Relaxed structures from a DFT study of one Cl2 molecule in densified amorphous SiO2

They can include metastable forms, forms that only their symmetry keeps from distorting, and reference structures, such as a clean host or a free molecule. Many lattices were held, and may come from another functional. Learned potentials proposed many of the starting structures, and made any amorphous part.

A cell of the film with one added Cl2 (2 Cl, 80 O and 40 Si atoms), relaxed in r2SCAN+rVV10:
122
Lattice="11.391 0.0781 -0.3964 0.078 11.807 0.0343 -0.3978 0.0346 11.3801" pbc="T T T"
Si 10.965 3.857 -0.222
Si 7.019 1.049 -0.109
O 2.985 8.898 0.07
Si 4.123 0.896 0.192
O 11.239 2.32 0.233
Si 2.383 4.886 0.185
Si 6.628 3.967 0.335
O 7.706 5.183 0.304
Si 10.642 10.691 0.349
O 7.373 2.532 0.455
Si 4.383 9.614 0.506
O 0.841 10.323 0.654
O 3.965 11.172 0.661
O 2.329 6.287 0.994
O 9.83 9.44 0.962
O 10.503 4.634 1.145
O 7.197 11.722 1.083
O 2.872 3.77 1.224
O 10.205 0.143 1.26
O 4.378 1.755 1.546
O 5.534 4.104 1.526
Si 10.787 1.599 1.614
O 5.01 8.982 1.86
Si 4.2 3.297 1.996
O 8.796 7.436 2.224
O 9.678 2.513 2.367
O 6.323 6.661 2.397
Si 9.265 8.969 2.4
Si 9.819 4.122 2.54
Si 2.333 6.773 2.545
O 1.302 8.031 2.629
Si 7.155 11.317 2.644
O 8.387 4.839 2.753
O 8.018 9.936 2.845
Si 7.834 6.347 2.934
Si 5.265 7.791 2.92
O 0.653 1.381 3.006
O 3.812 7.134 3.079
O 5.617 11.208 3.17
O 3.003 0.387 3.382
O 7.758 0.74 3.423
O 2.001 5.524 3.533
O 10.497 8.971 3.471
O 3.92 3.579 3.56
O 0.985 10.627 3.622
O 10.727 4.419 3.845
Si 0.722 9.036 3.783
Si 1.468 0.318 3.894
Si 4.304 11.39 4.091
Si 2.886 4.489 4.437
O 5.867 8.264 4.367
O 7.854 6.591 4.529
O 3.661 9.963 4.535
Si 8.007 0.744 5.01
O 1.755 3.557 5.113
O 1.552 8.548 5.093
O 9.483 0.185 5.324
O 4.567 0.384 5.422
Si 6.816 7.443 5.421
O 1.382 0.714 5.463
Si 0.214 3.866 5.51
O 3.751 5.214 5.593
O 7.726 2.168 5.728
O 7.097 11.433 5.693
O 11.037 2.575 5.778
Si 2.84 9.277 5.755
O 5.979 6.406 6.314
O 5.791 3.753 6.409
O 9.848 7.04 6.357
O 7.657 8.443 6.394
O 3.942 8.341 6.528
O 10.033 9.679 6.528
Si 5.76 11.762 6.544
O 0.23 5.043 6.628
Si 5.011 5.158 6.606
Si 0.604 1.32 6.754
O 2.258 10.35 6.843
Si 9.925 11.27 6.766
Si 6.751 2.587 6.97
Si 9.178 8.375 6.967
Si 10.444 5.748 7.125
O 9.334 4.584 7.327
O 5.384 10.426 7.322
O 5.941 1.253 7.437
O -0.149 0.091 7.512
Cl 1.163 7.832 7.65
Si 4.704 9.035 7.788
O 8.802 11.563 7.905
O 1.435 1.991 7.991
O 4.554 5.254 8.156
O 7.537 3.076 8.293
Si 2.497 10.557 8.443
O 3.154 0.189 8.52
O 10.813 6.189 8.646
O 5.782 8.187 8.612
O 9.301 8.293 8.597
O 3.704 2.881 8.738
Si 8.54 4.264 8.698
Cl 2.2 6.706 8.881
O 3.56 9.425 8.852
Si 2.679 1.663 8.979
O 7.729 5.61 9.147
Si 4.187 4.278 9.378
Si 8.401 11.263 9.441
O 1.319 10.358 9.538
Si 10.3 7.424 9.571
O 7.392 10.025 9.586
O 9.478 3.85 9.958
Si 6.367 8.858 9.981
O 7.649 0.753 10.082
O 9.78 10.946 10.208
O 5.475 4.034 10.294
O 3.061 4.959 10.344
O 2.528 1.525 10.617
Si 7.862 6.307 10.617
O 0.121 8.214 10.575
O 5.101 1.044 10.707
O 9.418 6.77 10.771
O 6.988 7.637 10.809
Si 1.145 9.44 10.885
O 5.205 9.531 10.853
O 0.535 4.498 11.011

A cell of the film with one added Cl2 (2 Cl, 80 O and 40 Si atoms), relaxed in r2SCAN+rVV10:
122
Lattice="11.391 0.0781 -0.3964 0.078 11.807 0.0343 -0.3978 0.0346 11.3801" pbc="T T T"
Si 10.996 3.931 -0.166
Si 6.947 1.067 -0.13
Si 2.305 5.047 -0.005
Si 4.087 0.837 0.149
Si 6.518 4.083 0.092
O 3.016 8.889 0.099
O 7.203 2.621 0.25
O 7.701 5.194 0.209
Si 10.687 10.736 0.36
Si 4.421 9.583 0.544
O -0.001 2.349 0.716
O 2.814 3.71 0.714
O 0.891 10.391 0.686
O 4.007 11.136 0.714
O 2.301 6.279 1.046
O 9.902 9.493 1.012
O 10.229 0.225 1.205
O 5.351 4.235 1.202
O 10.579 4.716 1.206
O 7.097 11.856 1.173
O 4.302 1.792 1.443
Si 10.848 1.644 1.636
Si 4.056 3.374 1.664
O 5.01 8.963 1.914
O 8.773 7.482 2.134
O 9.707 2.561 2.349
O 6.315 6.651 2.411
Si 9.261 8.996 2.402
Si 9.856 4.167 2.555
Si 2.289 6.822 2.574
O 8.429 4.912 2.692
O 1.301 8.111 2.662
Si 7.119 11.333 2.702
O 7.999 9.951 2.809
Si 7.849 6.406 2.895
Si 5.251 7.761 2.961
O 0.654 1.329 3.083
O 3.609 3.785 3.132
O 3.795 7.107 3.093
O 5.607 11.119 3.287
O 2.991 0.252 3.448
O 7.786 0.691 3.516
O 10.438 8.912 3.529
O 1.861 5.671 3.636
Cl 6.607 3.528 3.732
O 0.919 10.58 3.803
O 10.705 4.447 3.894
Si 0.664 8.981 3.895
Si 1.457 0.263 3.982
Si 4.257 11.209 4.173
Si 2.832 4.543 4.308
O 5.867 8.237 4.405
Cl 5.357 2.164 4.458
O 7.923 6.65 4.489
O 3.571 9.786 4.585
O 1.784 3.549 5.034
Si 8.019 0.685 5.108
O 1.449 8.385 5.205
O 3.948 5.068 5.344
O 9.492 0.089 5.357
Si 6.868 7.432 5.426
O 1.422 0.702 5.541
Si 0.263 3.869 5.497
O 4.443 0.13 5.574
O 11.057 2.584 5.749
Si 2.749 9.124 5.83
O 7.065 11.398 5.76
O 7.852 2.074 5.932
O 6.034 6.369 6.291
O 9.949 7.006 6.357
O 7.728 8.398 6.417
Si 5.028 5.14 6.544
O 0.383 5.05 6.603
O 3.861 8.231 6.638
O 10.111 9.648 6.594
Si 5.742 11.672 6.645
O 5.895 3.785 6.72
Si 0.592 1.336 6.785
Si 9.958 11.233 6.817
O 2.121 10.166 6.915
Si 9.257 8.328 6.976
Si 6.814 2.521 7.113
Si 10.653 5.779 7.148
O 5.415 10.308 7.406
O 5.92 1.203 7.5
O 9.61 4.586 7.505
O -0.148 0.114 7.56
O 4.222 5.371 7.922
Si 4.66 8.951 7.864
O 8.816 11.541 7.934
O 1.384 2.051 8.014
O 3.093 0.212 8.383
O 7.699 2.987 8.379
Si 2.47 10.551 8.454
O 9.366 8.233 8.608
Si 8.646 4.229 8.749
O 5.732 8.093 8.689
O 3.58 2.971 8.852
O -0.168 6.342 8.922
O 3.536 9.43 8.914
Si 2.636 1.67 8.968
O 7.802 5.593 9.076
Si 3.99 4.492 9.246
Si 10.446 7.427 9.545
O 7.389 9.996 9.542
Si 8.408 11.232 9.465
O 1.321 10.382 9.576
Si 6.4 8.821 9.992
O 7.64 0.69 10.145
O 9.446 3.821 10.095
O 5.384 4.34 10.051
O 2.872 5.315 10.1
O 9.794 10.911 10.218
Si 7.953 6.293 10.544
O 5.051 0.966 10.636
O 2.462 1.351 10.568
O 0.182 8.249 10.642
O 9.545 6.663 10.671
O 7.148 7.656 10.781
O 0.413 4.696 10.921
Si 1.189 9.481 10.934
O 5.26 9.474 10.912

A cell of the film with one added Cl2 (2 Cl, 80 O and 40 Si atoms), relaxed in r2SCAN+rVV10:
122
Lattice="11.391 0.0781 -0.3964 0.078 11.807 0.0343 -0.3978 0.0346 11.3801" pbc="T T T"
Si 10.843 3.793 -0.18
Si 7.019 1.099 -0.069
Si 2.269 4.704 0.145
Si 4.15 0.898 0.157
O 7.629 5.249 0.249
O 2.98 8.985 0.194
O 11.12 2.263 0.297
Si 6.549 4.026 0.258
Si 10.623 10.704 0.413
O 7.289 2.599 0.507
Si 4.436 9.647 0.543
O 0.84 10.417 0.749
O 4.018 11.198 0.697
O 2.27 6.157 0.904
O 9.845 9.402 0.968
O 7.174 11.739 1.096
O 10.426 4.595 1.181
O 2.698 3.665 1.296
O 10.124 0.1 1.371
O 5.369 4.199 1.366
O 4.387 1.776 1.501
Si 10.741 1.55 1.706
Si 4.131 3.305 1.944
O 5.068 8.984 1.88
O 8.805 7.387 2.246
O 6.328 6.638 2.39
Si 2.312 6.715 2.438
Si 9.277 8.923 2.407
O 9.683 2.487 2.5
Si 9.787 4.103 2.599
O 1.295 7.986 2.585
Si 7.151 11.275 2.645
O 8.337 4.793 2.761
O 8.019 9.891 2.828
O 3.8 7.094 2.937
Si 5.259 7.751 2.907
O 0.638 1.282 3.046
Si 7.822 6.312 2.951
O 5.624 11.147 3.212
O 2.999 0.315 3.39
O 7.784 0.689 3.403
O 3.953 3.59 3.521
O 1.987 5.5 3.465
O 10.51 8.904 3.48
O 1.017 10.529 3.747
Si 0.743 8.928 3.813
Si 1.475 0.244 3.945
O 10.708 4.479 3.877
Si 4.308 11.356 4.131
Si 2.897 4.497 4.372
O 5.814 8.178 4.392
O 7.823 6.529 4.553
O 3.643 9.968 4.685
Si 8.031 0.766 4.982
O 1.777 3.556 5.059
O 1.589 8.351 5.093
O 9.519 0.279 5.352
O 4.619 0.445 5.388
O 1.418 0.691 5.509
Si 0.257 3.914 5.498
O 3.759 5.277 5.491
Si 6.799 7.395 5.451
O 7.687 2.218 5.609
O 7.154 11.447 5.704
O 11.072 2.628 5.766
Si 2.794 9.16 5.814
O 10.013 7.144 6.335
O 5.742 3.768 6.374
O 5.963 6.397 6.397
O 7.699 8.395 6.373
Si 5.799 11.809 6.516
O 0.367 5.113 6.594
Si 4.944 5.16 6.585
O 3.93 8.302 6.63
O 9.993 9.773 6.568
Si 0.629 1.372 6.765
Si 9.938 11.363 6.801
Si 6.758 2.633 6.885
O 2.026 10.059 6.94
Si 9.219 8.411 6.954
Si 10.657 5.889 7.132
O 5.359 10.474 7.252
O 6.009 1.286 7.415
O -0.121 0.156 7.548
O 9.562 4.756 7.49
Si 4.733 9.102 7.804
O 1.433 2.1 7.991
O 8.848 11.711 7.955
O 7.635 3.158 8.124
O 4.329 5.169 8.082
O 3.002 0.153 8.336
Si 2.42 10.493 8.454
O 3.85 2.691 8.621
O 5.889 8.33 8.591
O 9.329 8.286 8.59
Si 8.568 4.328 8.684
Si 2.686 1.623 8.906
O -0.182 6.417 8.946
O 3.627 9.527 8.896
O 7.686 5.641 9.096
Si 4.12 4.129 9.302
Cl 2.413 7.009 9.392
Si 8.449 11.393 9.485
Si 10.382 7.485 9.567
O 7.434 10.158 9.597
O 1.3 10.324 9.6
O 9.341 3.821 10.017
Si 6.439 8.968 9.987
O 7.708 0.873 10.155
O 5.47 4.038 10.175
O 2.864 4.443 10.278
O 9.803 11.018 10.268
Cl 4.112 6.931 10.414
O 2.557 1.45 10.543
Si 7.87 6.336 10.56
O 5.129 1.044 10.679
O 9.474 6.672 10.651
O 0.067 8.314 10.731
O 7.099 7.732 10.774
O 5.28 9.613 10.895
O 0.389 4.415 10.996
Si 1.14 9.504 11.002

A cell of the film with one added Cl2 (2 Cl, 80 O and 40 Si atoms), relaxed in r2SCAN+rVV10:
122
Lattice="11.391 0.0781 -0.3964 0.078 11.807 0.0343 -0.3978 0.0346 11.3801" pbc="T T T"
Si 11.117 3.864 -0.2
Si 6.99 1.042 -0.132
Si 2.402 5.003 0.089
Si 4.129 0.872 0.152
Si 6.632 4.006 0.196
O 7.778 5.154 0.218
O 3.003 8.91 0.171
O 7.345 2.558 0.306
Si 10.674 10.804 0.355
Si 4.435 9.587 0.558
O 4.038 11.152 0.642
O 0.066 2.29 0.726
O 0.877 10.434 0.735
O 2.95 3.837 1.049
O 2.245 6.322 1.009
O 9.87 9.586 1.008
O 10.769 4.724 1.141
O 7.089 11.802 1.145
O 10.172 0.281 1.199
O 5.568 4.118 1.419
O 4.367 1.752 1.492
Si 10.829 1.674 1.655
Si 4.225 3.314 1.861
O 5.027 9.015 1.949
O 8.738 7.608 1.992
O 9.728 2.67 2.318
O 6.337 6.7 2.399
Si 9.241 9.076 2.392
Si 10.007 4.269 2.503
O 8.662 5.123 2.623
Si 2.312 6.759 2.57
O 1.265 7.994 2.736
Si 7.057 11.348 2.692
Si 7.905 6.521 2.826
O 7.979 10.003 2.864
Si 5.259 7.788 2.973
O 0.586 1.324 3.142
O 3.805 7.127 3.057
O 5.541 11.176 3.263
O 3.954 3.551 3.428
O 2.959 0.315 3.457
O 7.648 0.734 3.531
O 2.052 5.478 3.537
O 10.419 8.935 3.516
O 10.921 4.474 3.815
O 0.937 10.557 3.75
Si 0.649 8.966 3.899
Si 1.428 0.25 3.987
Cl 6.72 3.96 4.152
Si 4.245 11.336 4.216
Si 2.98 4.437 4.382
O 7.993 6.927 4.386
O 5.794 8.223 4.463
O 3.575 9.925 4.715
Si 7.905 0.561 5.107
O 1.888 3.483 5.097
O 1.434 8.438 5.234
Cl 8.267 4.325 5.349
Si 6.877 7.45 5.426
O 9.492 11.856 5.361
O 4.541 0.355 5.531
Si 0.362 3.869 5.486
O 3.927 5.12 5.485
O 1.39 0.644 5.558
O 11.094 2.608 5.737
O 7.005 11.232 5.772
O 7.587 1.883 5.944
Si 2.721 9.176 5.881
O 6.136 6.273 6.255
O 9.962 6.964 6.397
O 7.72 8.366 6.483
O 0.45 5.062 6.592
Si 5.071 5.111 6.624
O 10.109 9.62 6.567
O 3.782 8.199 6.666
Si 5.703 11.65 6.658
Si 0.58 1.326 6.788
O 5.726 3.63 6.822
Si 9.921 11.206 6.785
Si 9.266 8.302 6.989
O 2.09 10.182 6.999
Si 6.726 2.423 7.202
Si 10.746 5.778 7.179
O 5.251 10.296 7.359
O -0.222 0.136 7.544
O 9.746 4.548 7.563
O 5.909 1.078 7.651
Si 4.595 8.918 7.881
O 8.781 11.481 7.908
O 1.393 2.008 8.024
O 4.391 5.416 8.063
O 7.752 2.95 8.336
O 3.121 0.204 8.472
Si 2.475 10.554 8.529
O 9.408 8.231 8.619
O 5.72 8.092 8.66
O 3.596 2.991 8.803
Si 8.716 4.166 8.752
O -0.085 6.363 8.947
Si 2.66 1.689 8.981
O 3.502 9.387 8.973
O 7.849 5.514 9.072
Si 4.088 4.452 9.317
Si 8.41 11.195 9.45
Si 10.489 7.436 9.559
O 7.392 9.96 9.554
O 1.324 10.429 9.651
Si 6.399 8.776 9.978
O 7.649 0.659 10.12
O 9.534 3.765 10.089
O 5.422 4.188 10.189
O 3.007 5.246 10.227
O 9.815 10.934 10.197
Si 8 6.244 10.528
O 5.087 1.036 10.64
O 2.507 1.467 10.604
O 9.586 6.629 10.651
O 7.155 7.585 10.717
O 0.181 8.285 10.683
O 0.598 4.516 10.878
O 5.265 9.398 10.927
Si 1.185 9.513 10.997

A cell of the film with one added Cl2 (2 Cl, 80 O and 40 Si atoms), relaxed in r2SCAN+rVV10:
122
Lattice="11.391 0.0781 -0.3964 0.078 11.807 0.0343 -0.3978 0.0346 11.3801" pbc="T T T"
Si 10.802 3.806 -0.28
Si 6.992 1.124 -0.115
Si 2.213 4.912 0.018
Si 4.109 0.898 0.155
O 11.11 2.279 0.212
O 3.019 8.928 0.17
O 7.284 2.665 0.322
Si 6.546 4.118 0.27
O 7.67 5.307 0.394
Si 10.67 10.694 0.432
Si 4.451 9.63 0.539
O 0.887 10.431 0.737
O 4.02 11.183 0.682
O 2.122 6.305 0.848
O 2.862 3.846 1.036
O 9.937 9.386 1.013
O 10.429 4.622 1.085
O 7.157 11.823 1.117
O 10.17 0.118 1.357
O 4.311 1.807 1.479
O 5.498 4.17 1.499
Si 10.822 1.564 1.647
O 5.151 8.955 1.842
Si 4.146 3.362 1.876
O 8.83 7.377 2.187
O 6.368 6.596 2.432
Si 2.293 6.792 2.386
Si 9.292 8.91 2.41
O 9.811 2.512 2.487
Si 9.94 4.131 2.553
O 1.277 8.037 2.616
Si 7.135 11.26 2.634
O 3.812 7.123 2.827
O 8.032 9.892 2.775
O 0.775 1.265 2.917
O 8.493 4.793 2.861
Si 7.887 6.297 2.94
Si 5.295 7.729 2.9
O 5.64 11.032 3.233
O 3.086 0.148 3.266
O 3.885 3.624 3.44
O 2.013 5.553 3.387
O 7.659 0.646 3.502
O 10.47 8.878 3.54
O 11.011 4.531 3.704
O 0.964 10.517 3.677
Si 1.565 0.175 3.807
Si 0.698 8.929 3.853
Si 4.325 11.225 4.144
Si 2.992 4.652 4.316
O 5.826 8.119 4.413
O 7.929 6.579 4.531
O 3.642 9.836 4.673
Si 7.787 0.651 5.098
O 1.991 3.807 5.229
O 1.516 8.373 5.156
O 3.922 5.528 5.304
O 4.566 0.288 5.44
O 9.335 0.349 5.397
O 1.667 0.538 5.386
Si 0.399 3.931 5.431
Si 6.867 7.368 5.452
Cl 9.035 3.727 5.582
O 7.155 2.002 5.706
O 0.041 2.387 5.732
Si 2.783 9.11 5.848
O 7.044 11.275 5.892
O 10.165 7.212 6.285
O 5.365 3.672 6.401
O 6.126 6.289 6.398
O 7.747 8.361 6.396
Si 4.917 5.228 6.543
O 9.993 9.806 6.48
Si 0.83 1.258 6.569
O 0.197 4.921 6.708
O 3.867 8.169 6.653
Si 5.661 11.672 6.663
Si 9.945 11.385 6.751
Si 9.291 8.425 6.914
Si 6.376 2.577 7.015
O 2.12 10.105 6.96
Cl 9.608 2.648 7.159
Si 10.636 5.948 7.189
O -0.056 0.121 7.326
O 5.218 10.323 7.386
O 5.747 1.176 7.6
O 9.287 5.253 7.741
O 1.565 1.974 7.838
Si 4.627 8.905 7.894
O 4.277 5.372 8.025
O 8.953 11.692 7.998
O 7.22 3.385 8.157
O 3.144 0.112 8.467
O 9.421 8.311 8.549
Si 2.47 10.474 8.503
Si 8.317 4.449 8.747
O 5.788 8.151 8.702
O 3.729 2.902 8.78
Si 2.738 1.63 8.914
O -0.056 6.451 8.943
O 3.47 9.286 8.953
Si 4.006 4.419 9.303
O 7.43 5.692 9.303
Si 10.447 7.486 9.537
O 7.398 10.103 9.474
Si 8.446 11.323 9.481
O 1.31 10.387 9.622
O 9.226 3.829 9.972
Si 6.426 8.932 9.991
O 7.671 0.803 10.122
O 2.751 5.07 10.09
O 5.275 4.332 10.301
O 9.769 10.945 10.306
O 2.512 1.453 10.541
O 9.491 6.682 10.599
O 5.089 1.059 10.673
Si 7.873 6.409 10.681
O 0.127 8.312 10.717
O 5.245 9.606 10.839
O 0.366 4.418 10.91
O 7.165 7.836 10.9
Si 1.182 9.505 10.996

A cell of the film with one added Cl2 (2 Cl, 80 O and 40 Si atoms), relaxed in r2SCAN+rVV10:
122
Lattice="11.6422 0.1301 0.0149 0.13 11.452 -0.1312 0.0149 -0.1336 11.8548" pbc="T T T"
O 7.185 8.706 -0.068
Si 2.775 4.287 -0.018
Si 9.271 6.021 0.174
O 0.376 7.128 0.243
Si 2.806 1.46 0.297
Si 11.334 3.616 0.269
O 7.693 5.713 0.352
O 10.272 11.389 0.438
O 4.054 0.487 0.609
O 3.159 5.704 0.679
O 3.233 2.954 0.807
Si 5.685 11.43 0.762
Si 6.742 4.539 0.973
Si 3.605 7.243 0.968
O 1.516 0.941 1.109
O 5.218 7.393 1.084
Si 6.346 8.533 1.337
Si 7.836 1.899 1.504
O 9.77 6.747 1.54
O 5.67 10.012 1.579
O 6.437 1.098 1.659
Si 11.359 7.031 1.733
O 7.687 3.473 1.752
O 11.257 3.293 1.857
Si 10.077 11.476 2.035
O 5.734 4.892 2.207
O 0.399 5.594 2.364
O 2.973 7.787 2.363
O 2.248 10.298 2.361
Si 1.311 0.226 2.526
O 8.992 1.309 2.468
O 7.201 8.044 2.621
O 9.359 10.21 2.73
O 11.531 11.53 2.703
O 11.543 8.203 2.808
Si 11.437 4.391 3.048
Si 2.766 9.096 3.302
O 1.809 1.223 3.702
Si 5.9 4.388 3.757
O 10.023 4.635 3.775
O 5.78 2.784 4.021
O 0.979 3.752 4
O 4.128 9.62 3.999
Si 7.631 7.904 4.182
O 7.365 4.774 4.295
O 8.842 6.85 4.425
Si 0.162 8.258 4.39
Si 9.364 10.168 4.365
O 1.682 8.81 4.476
O 10.991 2.067 4.593
Si 0.938 2.263 4.593
O 4.698 5.075 4.579
Si 8.851 5.242 4.697
O 8.061 9.343 4.774
O 5.407 0.317 4.867
O 10.699 9.441 4.92
O 9.126 0.214 5.083
O 6.424 7.466 5.14
Si 4.529 10.595 5.225
Si 5.448 1.879 5.315
O 11.703 7.055 5.335
O 2.251 5.549 5.521
Si 10.214 1.219 5.715
Si 3.815 5.758 5.723
O 3.988 7.375 5.729
O 4.014 2.302 5.935
O 3.224 11.314 5.879
O 1.509 2.169 6.085
O 9.102 4.756 6.226
Si 5.381 8.027 6.23
O 5.276 9.635 6.309
O 11.379 0.364 6.432
Si 1.056 6.201 6.387
Si 2.841 1.383 6.55
O 6.444 2.097 6.558
O 9.508 2.21 6.751
O 0.398 4.961 7.167
O 4.257 5.241 7.214
Si 9.173 3.65 7.413
O 1.582 7.248 7.513
O 0.608 9.619 7.639
O 5.687 7.385 7.688
Cl 9.443 7.617 7.659
Si 11.396 11.099 7.734
O 9.797 10.683 7.794
O 2.76 1.303 8.146
Si 6.779 2.158 8.14
O 7.817 3.392 8.255
Si 4.905 6.144 8.399
O 7.389 0.698 8.488
Si 1.306 8.484 8.519
O 10.236 3.997 8.569
Si 0.122 4.362 8.643
Cl 8.18 6.391 8.556
Si 8.62 11.077 8.849
O 0.338 0.504 8.947
O 1.042 3.091 9.021
Si 1.562 1.564 9.207
O 5.579 2.543 9.189
O 2.681 9.065 9.173
O 5.793 5.158 9.329
O 3.841 6.795 9.424
O 7.808 9.773 9.413
O 0.285 8.105 9.726
O 0.294 5.531 9.754
O 9.476 0.332 10.023
O 5.238 8.979 10.044
Si 5.242 3.84 10.125
Si 3.775 8.278 10.077
O 3.642 4.027 10.429
O 2.309 1.344 10.624
Si 11.425 6.967 10.591
Si 6.68 9.539 10.559
O 9.806 6.867 10.826
O 6.416 11.013 11.188
O 10.997 2.116 11.317
Si 9.803 1.019 11.397
O 5.977 3.75 11.573
O 3.207 8.087 11.584
O 1.169 3.953 11.716
O 8.405 1.692 11.842
O 10.147 4.524 11.807

A cell of the film with one added Cl2 (2 Cl, 80 O and 40 Si atoms), relaxed in r2SCAN+rVV10:
122
Lattice="11.6422 0.1301 0.0149 0.13 11.452 -0.1312 0.0149 -0.1336 11.8548" pbc="T T T"
Si 2.797 4.307 -0.007
O 8.362 2.09 0.082
O 10.113 4.641 0.113
Si 9.202 5.977 0.122
O 0.318 6.93 0.113
Si 2.837 1.489 0.324
Si 11.363 3.639 0.312
O 7.629 5.694 0.345
O 4.072 0.504 0.644
O 10.105 0.357 0.726
O 3.177 5.721 0.693
O 3.279 2.98 0.813
Si 5.709 11.459 0.774
Si 3.632 7.261 0.929
Si 6.66 4.572 1.02
O 5.243 7.409 1.047
O 1.545 0.993 1.146
Si 6.366 8.552 1.29
O 9.693 6.858 1.401
Si 7.811 2.004 1.609
Si 11.298 6.997 1.625
O 5.692 10.025 1.562
O 6.465 1.107 1.685
O 11.287 3.216 1.888
O 7.572 3.556 1.899
Si 9.939 0.245 2.3
O 5.661 4.964 2.252
O 0.251 5.55 2.318
O 2.994 7.856 2.293
O 2.293 10.383 2.442
O 7.258 8.067 2.544
Si 1.334 0.3 2.576
O 8.923 1.47 2.658
O 11.576 8.166 2.696
O 9.376 10.344 2.725
O 11.424 0.163 2.906
Si 11.368 4.351 3.066
Si 2.8 9.114 3.295
O 1.847 1.319 3.724
Si 5.881 4.376 3.772
O 9.947 4.559 3.793
O 5.739 2.764 4.011
O 4.171 9.563 4.029
O 0.917 3.805 4.059
Si 7.648 7.907 4.11
Si 0.189 8.184 4.29
Si 9.411 10.155 4.346
O 7.327 4.754 4.363
O 8.837 6.833 4.367
O 1.702 8.745 4.426
Si 0.951 2.309 4.645
O 4.704 5.057 4.62
O 11.017 2.06 4.652
Si 8.815 5.241 4.715
O 8.101 9.323 4.729
O 10.74 9.376 4.837
O 5.437 0.284 4.909
O 6.4 7.487 5.018
O 9.18 0.164 5.148
O 0.103 6.82 5.19
Si 5.443 1.861 5.319
Si 4.569 10.543 5.255
O 2.329 5.448 5.573
Si 10.211 1.231 5.766
Si 3.879 5.704 5.815
O 4.049 7.321 5.888
O 3.235 11.255 5.863
O 4.01 2.247 5.96
O 1.531 2.158 6.128
Si 5.483 7.978 6.247
O 9.068 4.873 6.284
Si 1.069 6.123 6.308
O 5.324 9.586 6.348
O 11.358 0.43 6.56
Si 2.844 1.315 6.564
O 6.436 2.148 6.55
O 9.405 2.263 6.679
O 0.368 4.917 7.113
O 4.415 5.162 7.262
Si 9.128 3.687 7.394
O 1.604 7.218 7.37
O 5.984 7.268 7.639
O 0.583 9.584 7.605
Si 11.399 11.068 7.809
O 9.809 10.684 7.927
Si 6.76 2.21 8.134
O 2.761 1.161 8.157
O 7.779 3.463 8.248
Si 5.094 6.117 8.396
Si 1.268 8.391 8.418
O 7.385 0.751 8.461
O 10.228 3.937 8.536
Si 0.133 4.244 8.569
O 1.06 2.979 8.923
Si 8.592 11.144 8.895
O 0.357 0.406 9.063
O 2.598 8.991 9.143
Si 1.584 1.478 9.228
O 5.568 2.568 9.204
O 3.968 6.846 9.291
O 5.879 5.168 9.436
O 7.771 9.823 9.387
O 0.187 7.833 9.481
O 0.33 5.332 9.735
Si 3.775 8.28 9.998
O 5.191 9.081 9.981
O 9.343 0.455 10.124
Si 5.247 3.854 10.163
O 3.64 4.065 10.426
Si 11.352 6.772 10.463
Si 6.638 9.598 10.52
O 2.346 1.345 10.647
O 9.713 6.594 10.608
O 10.994 2.247 11.216
O 6.421 11.063 11.187
Si 9.731 1.254 11.421
O 3.235 8.051 11.509
Cl 10.309 9.252 11.473
O 5.913 3.721 11.643
Cl 0.53 9.786 11.592
O 7.18 8.599 11.715
O 1.198 3.955 11.766
